Relaxed structures: Pt(111) on LiF(110) (rock salt structure)

The metal film is strained to fit the substrate, and the learned potential PET-MAD placed it. DFT then relaxed the substrate's upper half and the film's two nearest planes, with the rest of the film rigid.

The substrate's slab alone (36 F and 36 Li atoms), relaxed in r2SCAN+rVV10:
72
Lattice="2.8095 3.9732 0 -11.238 7.9465 0 0 0 27.3935" pbc="T T F"
F -0.003 1.988 5.5
F -5.622 5.961 5.5
F -2.813 5.961 5.5
F -0.003 5.961 5.5
F -8.432 9.934 5.5
F -5.622 9.934 5.5
Li -2.81 3.967 5.62
Li -0.001 3.967 5.62
Li -8.429 7.94 5.62
Li -5.62 7.94 5.62
Li -2.81 7.94 5.62
Li -8.429 11.913 5.62
Li -1.409 1.984 6.802
Li 1.401 1.984 6.802
Li -7.028 5.957 6.802
Li -4.218 5.957 6.802
Li -1.409 5.957 6.802
Li -7.028 9.931 6.802
F -4.217 3.974 6.854
F -1.407 3.974 6.854
F 1.402 3.974 6.854
F -9.836 7.948 6.854
F -7.026 7.948 6.854
F -4.217 7.948 6.854
Li 0 0 8.313
F -2.81 1.987 8.313
F 0 1.987 8.313
Li -5.619 3.973 8.313
Li -2.809 3.973 8.313
Li 0 3.973 8.313
F -8.428 5.96 8.313
F -5.619 5.96 8.313
F -2.809 5.96 8.313
Li -8.429 7.947 8.313
Li -5.619 7.947 8.313
F -8.428 9.933 8.313
Li -1.407 1.987 9.657
Li 1.403 1.987 9.657
F -4.216 3.973 9.681
F -1.406 3.973 9.681
F 1.403 3.973 9.681
Li -7.026 5.96 9.657
Li -4.216 5.96 9.657
Li -1.407 5.96 9.657
F -9.835 7.947 9.681
F -7.025 7.947 9.681
F -4.216 7.947 9.681
Li -7.026 9.933 9.657
F -0.003 1.987 11.12
F -5.622 5.96 11.12
F -2.812 5.96 11.12
F -0.003 5.96 11.12
F -8.431 9.933 11.12
F -5.622 9.933 11.12
Li -2.812 3.973 11.184
Li -0.003 3.973 11.184
Li 2.807 3.973 11.184
Li -8.431 7.946 11.184
Li -5.622 7.946 11.184
Li -2.812 7.946 11.184
Li -1.408 1.986 12.353
Li 1.402 1.986 12.353
Li -7.027 5.959 12.353
Li -4.217 5.959 12.353
Li -1.408 5.959 12.353
Li -7.027 9.933 12.353
F -4.218 3.973 12.469
F -1.408 3.973 12.469
F 1.402 3.973 12.469
F -9.836 7.946 12.469
F -7.027 7.946 12.469
F -4.218 7.946 12.469

The strained film alone (40 Pt atoms), relaxed in r2SCAN+rVV10:
40
Lattice="2.8095 3.9732 0 -11.238 7.9465 0 0 0 27.3935" pbc="T T F"
Pt -1.804 1.638 14.82
Pt 0.725 2.83 14.819
Pt -4.051 3.227 14.82
Pt -1.523 4.419 14.82
Pt -6.299 4.816 14.82
Pt -3.77 6.008 14.82
Pt -8.546 6.406 14.819
Pt -6.018 7.598 14.82
Pt -10.794 7.995 14.819
Pt -8.266 9.187 14.819
Pt -0.866 2.965 17.085
Pt 1.663 4.157 17.085
Pt -3.113 4.554 17.085
Pt -0.585 5.746 17.085
Pt -5.361 6.143 17.085
Pt -2.832 7.335 17.085
Pt -7.608 7.733 17.085
Pt -5.08 8.925 17.085
Pt -9.856 9.322 17.085
Pt -7.327 10.514 17.085
Pt -0.205 1.514 19.319
Pt -2.453 3.103 19.319
Pt 0.076 4.295 19.319
Pt -4.7 4.692 19.319
Pt -2.172 5.884 19.319
Pt -6.948 6.282 19.319
Pt -4.419 7.473 19.319
Pt -9.195 7.871 19.319
Pt -6.667 9.063 19.319
Pt -8.915 10.652 19.319
Pt -1.797 1.646 21.585
Pt 0.731 2.838 21.585
Pt -4.045 3.235 21.585
Pt -1.516 4.427 21.585
Pt -6.292 4.825 21.585
Pt -3.764 6.017 21.585
Pt -8.54 6.414 21.585
Pt -6.011 7.606 21.585
Pt -10.787 8.003 21.585
Pt -8.259 9.195 21.585
